Relaxed point defects in BeAl2O4 (Pnma)

Each is one defect in a periodic cell, named by the atoms that it adds and removes. Nearby atoms may have rearranged, and its site needn't be the most stable one. Unless it was free, the lattice is the bulk crystal's, which may come from another functional.

N in place of one O atom (Al32Be16NO63, charge +1, atomic moments summing to 1.5 μB), loosely relaxed in r2SCAN:
112
Lattice="0 -5.4732 -8.8449 0 5.4732 -8.8449 9.4035 -5.4732 0" pbc="T T T"
Al 4.739 -2.75 -15.481
Al 7.263 -4.116 -15.449
Al 2.181 -1.559 -15.411
O 5.562 -4.114 -14.535
O 7.882 -5.561 -14.411
O 7.878 -2.663 -14.413
O 0.635 -1.391 -14.406
O 3.169 -0.089 -14.35
O 3.195 -2.686 -14.318
O 5.337 -1.375 -14.337
O 0.857 1.366 -14.228
Be 3.859 -1.375 -13.556
Al 2.562 -4.129 -13.268
Al 9.399 -2.737 -13.267
Al 6.843 -1.362 -13.251
Al 0.003 -0.006 -13.271
Be 5.578 -4.11 -12.972
O 8.554 -6.845 -12.332
O 6.239 -5.39 -12.19
O 4.075 -4.107 -12.19
O 6.243 -2.819 -12.197
O 8.776 -4.108 -12.131
O 1.535 -2.826 -12.128
O 1.535 0.091 -12.148
O 3.859 -1.36 -12.006
Be 0.871 -4.109 -11.352
Be 0.869 1.369 -11.353
Al 4.709 -5.471 -11.05
Al 4.718 -2.724 -11.071
Al 2.142 -1.349 -11.1
Al 4.701 0.01 -11.065
Al 7.264 -4.11 -11.042
Be 8.526 -6.836 -10.774
Be 8.508 -1.386 -10.778
O 5.546 -4.098 -10.114
O 5.544 1.377 -10.12
O 7.872 -8.131 -9.99
O 7.864 -5.558 -9.984
O 7.866 -2.653 -9.977
O 3.174 -2.611 -9.951
O 0.63 -1.363 -10.008
O 7.822 -0.089 -10.018
O 0.623 4.129 -9.969
O 5.323 -6.836 -9.906
O 3.138 -5.545 -9.875
O 5.33 -1.359 -9.919
O 3.166 -0.069 -9.931
O 3.155 2.83 -9.918
O 0.858 -4.115 -9.768
O 0.844 1.372 -9.791
Be 3.828 -6.847 -9.126
Be 3.839 -1.336 -9.146
Al 9.401 -8.182 -8.873
Al 9.398 -5.47 -8.855
Al 2.605 -3.99 -8.936
Al 2.563 1.363 -8.868
Al 6.841 -6.84 -8.827
Al 6.82 -1.383 -8.827
Al 0.002 2.733 -8.841
Be 5.58 -4.109 -8.557
Be 5.579 1.364 -8.559
O 8.556 -6.845 -7.909
O 8.581 -1.346 -7.907
O 6.258 -8.305 -7.773
O 6.229 -5.391 -7.774
O 4.05 -4.104 -7.784
O 6.231 -2.823 -7.773
O 6.25 0.079 -7.774
O 4.083 1.363 -7.78
O 8.809 -9.593 -7.713
O 8.769 -4.108 -7.701
O 1.546 -2.796 -7.739
O 1.53 0.07 -7.717
O 1.54 2.609 -7.702
O 3.866 -6.87 -7.565
N 1.632 -5.482 -7.585
O 3.858 -1.365 -7.582
Be 0.847 -3.972 -6.924
Be 0.859 1.334 -6.925
Al 4.701 -5.48 -6.639
Al 7.259 -4.111 -6.61
Al 4.7 -2.734 -6.631
Al 2.151 -1.345 -6.649
Al 4.708 -0.003 -6.635
Be 8.531 -6.842 -6.345
Be 8.534 -1.377 -6.339
O 5.542 -4.107 -5.7
O 7.867 -5.562 -5.56
O 7.866 -2.657 -5.562
O 0.631 -1.374 -5.572
O 3.162 -2.65 -5.504
O 5.329 -1.369 -5.488
O 3.167 -0.085 -5.498
O 0.85 1.359 -5.36
Be 3.83 -1.367 -4.711
Al 9.401 -5.48 -4.425
Al 2.566 -4.099 -4.443
Al 9.392 -2.75 -4.416
Al 6.84 -1.368 -4.403
Be 5.564 -4.099 -4.139
O 8.553 -6.846 -3.485
O 6.231 -5.382 -3.358
O 4.069 -4.094 -3.36
O 6.23 -2.815 -3.351
O 8.775 -4.112 -3.272
O 1.528 -2.817 -3.291
O 1.532 0.079 -3.278
O 3.844 -1.355 -3.143
Al 7.239 -4.088 -2.219
Al 4.694 -2.729 -2.21
Al 2.135 -1.374 -2.23
Al 9.272 -5.442 -0.094

N in place of one O atom (Al32Be16NO63, atomic moments summing to 0.7 μB), loosely relaxed in r2SCAN:
112
Lattice="0 -5.4732 -8.8449 0 5.4732 -8.8449 9.4035 -5.4732 0" pbc="T T T"
Al 7.278 -4.113 -15.461
Al 4.716 -2.74 -15.478
Al 2.147 -1.435 -15.468
O 5.558 -4.109 -14.536
O 7.875 -5.561 -14.407
O 7.876 -2.659 -14.409
O 0.624 -1.383 -14.402
O 3.177 -2.662 -14.335
O 5.341 -1.377 -14.335
O 3.19 -0.088 -14.314
O 0.862 1.373 -14.215
Be 3.846 -1.367 -13.556
Al 2.558 -4.109 -13.286
Al 6.845 -1.368 -13.251
Al 0.005 -0.001 -13.274
Be 5.575 -4.107 -12.974
O 8.553 -6.844 -12.33
O 6.234 -5.389 -12.189
O 4.071 -4.103 -12.197
O 6.238 -2.822 -12.194
O 8.775 -4.107 -12.129
O 1.537 -2.819 -12.139
O 1.537 0.083 -12.137
O 3.858 -1.366 -11.997
Be 0.87 -4.099 -11.361
Be 0.871 1.367 -11.356
Al 4.697 -5.469 -11.051
Al 4.709 -2.729 -11.06
Al 2.139 -1.361 -11.084
Al 4.704 0.005 -11.057
Al 7.264 -4.108 -11.037
Be 8.529 -6.841 -10.769
Be 8.524 -1.381 -10.774
O 5.542 -4.102 -10.114
O 5.551 1.372 -10.114
O 7.863 -8.125 -9.985
O 7.861 -5.56 -9.984
O 7.859 -2.659 -9.986
O 0.624 -1.365 -9.998
O 7.866 -0.088 -9.992
O 0.614 4.085 -10.019
O 5.321 -6.835 -9.908
O 3.143 -5.548 -9.896
O 3.172 -2.631 -9.932
O 5.335 -1.363 -9.912
O 3.169 -0.075 -9.923
O 3.162 2.825 -9.917
O 0.846 -4.085 -9.807
O 0.847 1.364 -9.794
Be 3.818 -6.839 -9.128
Be 3.837 -1.351 -9.141
Al 9.396 -8.208 -8.855
Al 9.401 -5.473 -8.853
Al 2.558 -4.036 -8.892
Al 2.559 1.368 -8.862
Al 6.838 -6.839 -8.823
Al 6.844 -1.374 -8.823
Al 0 2.729 -8.847
Be 5.566 -4.105 -8.552
Be 5.579 1.367 -8.552
O 8.553 -6.843 -7.909
O 8.546 -1.382 -7.913
O 6.246 -8.298 -7.771
O 6.227 -5.388 -7.771
O 4.06 -4.1 -7.78
O 6.23 -2.823 -7.769
O 6.244 0.083 -7.77
O 4.08 1.367 -7.779
O 8.801 -9.584 -7.702
N 1.517 -5.474 -7.694
O 8.768 -4.113 -7.702
O 1.544 -2.78 -7.73
O 1.531 0.073 -7.716
O 1.539 2.613 -7.709
O 3.863 -6.851 -7.569
O 3.861 -1.363 -7.578
Be 0.934 -4.051 -6.932
Be 0.865 1.35 -6.932
Al 2.146 -1.349 -6.656
Al 4.692 -5.474 -6.628
Al 7.258 -4.109 -6.615
Al 4.7 -2.735 -6.633
Al 4.708 0.001 -6.635
Be 8.533 -6.844 -6.346
Be 8.534 -1.374 -6.349
O 5.547 -4.103 -5.693
O 7.869 -5.561 -5.561
O 7.864 -2.657 -5.56
O 0.63 -1.369 -5.571
O 3.166 -2.65 -5.502
O 5.33 -1.367 -5.487
O 3.168 -0.082 -5.499
O 0.846 1.362 -5.368
Be 3.829 -1.368 -4.714
Al 2.569 -4.109 -4.441
Al 0.004 -2.74 -4.426
Al 9.397 -2.744 -4.424
Al 6.843 -1.367 -4.402
Al -0.001 -0.002 -4.425
Be 5.571 -4.102 -4.13
O 8.552 -6.845 -3.49
O 6.236 -5.387 -3.35
O 4.075 -4.097 -3.35
O 8.771 -4.106 -3.282
O 1.538 -2.822 -3.293
O 6.234 -2.817 -3.346
O 1.535 0.083 -3.289
O 3.848 -1.36 -3.148
Al 7.261 -4.105 -2.193
Al 4.699 -2.732 -2.207
Al 2.133 -1.373 -2.235
Al 0.004 -0.01 -0.036

N in place of one O atom (Al80Be40NO159, charge -1), relaxed in r2SCAN:
280
Lattice="-9.4035 -5.4732 8.8449 9.4035 -5.4732 8.8449 0 5.4732 13.2673" pbc="T T T"
Al 2.119 -1.321 2.141
Be -0.855 -1.367 2.5
O 0.629 -1.387 3.301
Al 0.004 -2.735 4.423
Al -2.556 -1.368 4.442
Al 0.008 0 4.413
O -0.85 -1.367 5.369
O -3.166 -2.82 5.5
O 1.539 -2.824 5.564
O 1.537 0.084 5.563
O -0.63 1.368 5.57
Be 0.873 1.37 6.339
Al -4.711 -2.745 6.643
Al 4.706 -2.736 6.635
Al 2.142 -1.367 6.608
Al -2.138 -4.102 6.655
Be -0.87 -1.367 6.927
O -3.841 -4.107 7.572
O 5.551 -4.103 7.58
O -1.529 -2.651 7.711
O 0.633 -1.368 7.703
O -1.534 -0.085 7.713
O 3.168 -2.651 7.773
O -4.071 -1.372 7.78
O 3.167 -0.083 7.771
O 0.853 -4.105 7.905
O 0.85 1.369 7.902
Be 3.831 -1.366 8.555
Al 0.001 -5.472 8.845
Al 2.566 -4.104 8.823
Al 0.004 -2.735 8.846
Al 0.003 0.002 8.844
Al 0.003 2.739 8.846
Al -9.352 -5.469 8.879
Al -6.874 -4.172 8.868
Al -2.561 -1.369 8.869
Be -3.823 -4.103 9.138
Be 5.574 -4.103 9.142
O -0.843 -1.366 9.788
O -3.149 -5.386 9.922
O 6.227 -5.389 9.923
O -5.298 -4.096 9.905
O 4.068 -4.105 9.917
O -3.15 -2.816 9.923
O 6.221 -2.812 9.923
O -3.162 0.087 9.922
N -7.843 -5.385 9.962
O 1.538 -5.388 9.981
O -0.623 -4.103 9.99
O 1.538 -2.82 9.982
O 1.537 0.085 9.98
O -0.627 1.369 9.986
O -5.545 -1.364 10.115
O 3.85 -1.367 10.118
Be -8.5 -4.138 10.75
Be 0.876 -4.104 10.765
Be 0.876 1.373 10.763
Al -4.701 -2.74 11.05
Al 2.14 -1.364 11.036
Al -4.704 -5.472 11.054
Al 4.706 -5.473 11.058
Al -2.138 -4.107 11.077
Al 7.272 -4.101 11.073
Al 4.702 -2.736 11.058
Al -4.702 -0.002 11.055
Al 4.702 0.002 11.058
Al -2.134 1.372 11.081
Be -0.871 -6.839 11.349
Be -0.87 -1.369 11.349
O -3.841 -4.102 11.999
O 5.551 -4.104 12.001
O 0.632 -6.84 12.121
O -1.527 -5.555 12.133
O 7.869 -5.558 12.133
O -1.529 -2.653 12.133
O 7.859 -2.642 12.139
O 0.631 -1.37 12.125
O -1.534 -0.088 12.131
O -1.537 2.814 12.129
O 0.621 4.086 12.093
O -4.056 -6.846 12.201
O 5.332 -6.843 12.202
O -6.197 -5.553 12.221
O 3.168 -5.559 12.193
O -6.233 -2.65 12.191
O 3.167 -2.652 12.195
O -4.069 -1.369 12.198
O 5.328 -1.367 12.203
O 3.166 -0.084 12.195
O -8.557 -4.093 12.339
O 0.853 -4.106 12.327
O 0.849 1.361 12.323
Be -5.569 -6.843 12.973
Be 3.831 -6.845 12.977
Be -5.574 -1.369 12.97
Be 3.829 -1.367 12.978
Al -6.84 -4.11 13.231
Al 2.565 -4.108 13.249
Al -2.562 -6.843 13.291
Al 0.004 -5.475 13.269
Al 0.002 -2.737 13.268
Al -2.561 -1.369 13.287
Al 6.843 -1.372 13.288
Al 0.001 0.001 13.268
Al 2.562 1.377 13.252
Al 0.01 2.744 13.267
Be -3.831 -4.105 13.558
Be 5.576 -4.108 13.562
Be -3.827 1.37 13.559
O -0.849 -6.84 14.207
O -0.848 -1.37 14.209
O -0.869 4.087 14.207
O -3.165 -8.295 14.345
O -3.166 -5.387 14.345
O 6.237 -5.391 14.346
O -5.331 -4.099 14.338
O 4.073 -4.108 14.339
O -3.164 -2.821 14.343
O 6.236 -2.823 14.347
O -3.165 0.084 14.342
O 4.079 1.36 14.335
O -3.171 2.651 14.342
O 1.536 -8.289 14.387
O 1.539 -5.39 14.404
O -0.627 -4.104 14.411
O -7.868 -2.816 14.407
O 1.537 -2.824 14.404
O 1.533 0.069 14.403
O -0.628 1.362 14.411
O 1.546 2.619 14.4
O -5.548 -6.844 14.542
O 3.853 -6.845 14.538
O -5.549 -1.366 14.533
O 3.855 -1.372 14.54
Be 0.875 -4.109 15.188
Be 0.877 1.362 15.186
Al -2.127 -9.581 15.515
Al 2.137 -6.857 15.468
Al -4.703 -5.471 15.477
Al 4.702 -5.48 15.483
Al -2.139 -4.103 15.5
Al 7.267 -4.107 15.5
Al -4.702 -2.736 15.474
Al 4.704 -2.74 15.481
Al -7.264 -1.369 15.453
Al 2.14 -1.37 15.458
Al -4.7 0.001 15.476
Al 4.705 -0.001 15.48
Al -2.134 1.375 15.499
Be -0.875 -6.835 15.772
Be -0.871 -1.366 15.771
O -3.853 -4.102 16.421
O 5.552 -4.108 16.422
O -3.851 1.368 16.418
O 5.557 1.365 16.422
O 0.62 -6.827 16.54
O 0.63 -1.369 16.547
O -1.55 -8.107 16.551
O 3.163 -8.136 16.616
O -4.074 -6.836 16.624
O 3.168 -5.56 16.616
O -1.537 -5.545 16.553
O -6.234 -2.651 16.61
O 3.168 -2.654 16.616
O 7.869 -2.653 16.555
O -1.534 -2.649 16.554
O -4.069 -1.368 16.617
O 5.333 -1.371 16.624
O -6.235 -0.084 16.608
O -1.534 -0.084 16.554
O 3.17 -0.087 16.616
O -1.537 2.818 16.559
O 3.18 2.817 16.616
O 0.817 -9.544 16.712
O 0.85 -4.1 16.748
O 0.852 1.363 16.75
Be 3.82 -6.859 17.399
Be -5.571 -1.369 17.392
Be 3.832 -1.369 17.399
Al -0.002 -8.212 17.698
Al -2.562 -6.842 17.712
Al -0.001 -5.471 17.69
Al -6.84 -4.1 17.667
Al 2.563 -4.109 17.67
Al 0.001 -2.734 17.69
Al -2.562 -1.368 17.71
Al 6.844 -1.367 17.715
Al 0.003 0.002 17.69
Al 2.568 1.379 17.661
Be -3.83 -4.104 17.982
Be 5.576 -4.106 17.984
Be -3.826 1.372 17.981
Be 5.578 1.369 17.985
O -0.861 -6.824 18.631
O -0.847 -1.365 18.631
O 8.553 -1.368 18.627
O -5.325 1.368 18.748
O -0.673 -9.543 18.82
O 1.508 -8.234 18.823
O -3.17 -5.387 18.766
O 1.538 -5.373 18.826
O -5.33 -4.105 18.757
O -0.629 -4.098 18.833
O 4.075 -4.102 18.758
O -7.86 -2.823 18.817
O -3.164 -2.822 18.764
O 1.536 -2.813 18.825
O 6.237 -2.821 18.765
O -7.867 0.087 18.814
O -3.162 0.085 18.762
O 1.537 0.084 18.827
O 6.237 0.083 18.767
O -0.626 1.37 18.835
O 4.074 1.366 18.76
O -5.541 -1.376 18.947
O 3.855 -1.367 18.961
Be 0.873 -4.098 19.608
Be 0.877 1.368 19.609
Al 2.13 -6.845 19.869
Al -2.139 -4.104 19.923
Al -4.701 -2.736 19.903
Al 4.706 -2.736 19.903
Al -7.261 -1.359 19.882
Al 2.142 -1.365 19.879
Al -4.696 -0.003 19.896
Al 4.708 0.002 19.903
Be -0.872 -6.84 20.192
Be -0.87 -1.366 20.194
Be 8.538 -1.364 20.197
O -3.851 -4.105 20.843
O 5.551 -4.106 20.842
O 0.627 -6.829 20.975
O -1.536 -5.552 20.979
O 3.167 -5.555 21.034
O -6.232 -2.655 21.034
O -1.531 -2.651 20.976
O 3.169 -2.651 21.036
O -4.059 -1.372 21.037
O 0.633 -1.366 20.969
O 5.333 -1.368 21.047
O -6.214 -0.091 20.996
O -1.529 -0.082 20.976
O 3.169 -0.084 21.037
O 7.869 -0.089 20.979
O 0.85 -4.101 21.17
Be -5.577 -1.359 21.821
Be 3.835 -1.368 21.821
Al 0.003 -8.21 22.109
Al 0 -5.473 22.112
Al 2.565 -4.106 22.087
Al 0.002 -2.735 22.112
Al -2.564 -1.369 22.138
Al 6.855 -1.36 22.134
Be -3.827 -4.108 22.406
O -0.848 -6.841 23.056
O -0.845 -1.368 23.054
O -3.165 -5.396 23.188
O 1.538 -5.386 23.246
O 4.073 -4.105 23.178
O -3.152 -2.832 23.189
O 1.538 -2.819 23.245
O -0.626 -4.104 23.255
O -5.503 -1.382 23.378
O 3.853 -1.368 23.382
Be 0.875 -4.104 24.028
Al -2.138 -4.104 24.344
Al -4.699 -2.737 24.326
Al 4.705 -2.736 24.322
Al 2.142 -1.369 24.302
Be -0.871 -6.843 24.616
O 0.631 -6.84 25.389
O -1.534 -5.558 25.396
O -1.53 -2.651 25.396
O 3.169 -2.654 25.455
O 0.85 -4.105 25.587
Al 0 -5.472 26.534
Al 2.562 -4.106 26.514
Al 0 -2.736 26.531
O -0.636 -4.102 27.665
Be 0.867 -4.097 28.447
